Relaxed crystal structures

InTiTaO6 (P312), relaxed in r2SCAN:
{"group": "P312", "cell": {"a": 5.138, "c": 4.58}, "sites": [["In", "1a", 0, 0, 0], ["Ti", "1d", "1/3", "2/3", 0.5], ["Ta", "1f", "2/3", "1/3", 0.5], ["O", "6l", 0.3513, -0.003, 0.27]]}

LaTiTaO6 (P-31m), relaxed in r2SCAN:
{"group": "P-31m", "cell": {"a": 5.234, "c": 10.366}, "sites": [["La", "2e", 0, 0, 0.2229], ["Ti", "2c", "1/3", "2/3", 0], ["Ta", "2d", "1/3", "2/3", 0.5], ["O", "6k", 0.6212, 0, 0.1047], ["O", "6k", 0.3721, 0, 0.3946]]}

TiSn2O6 (Pbcn), relaxed in r2SCAN:
{"group": "Pbcn", "cell": {"a": 14.01, "b": 5.665, "c": 5.122}, "sites": [["Ti", "4c", 0, 0.1583, 0.25], ["Sn", "8d", 0.1641, 0.3296, 0.7424], ["O", "8d", 0.0875, 0.3778, 0.4014], ["O", "8d", 0.0724, 0.1094, 0.9275], ["O", "8d", 0.2559, 0.1008, 0.5682]]}
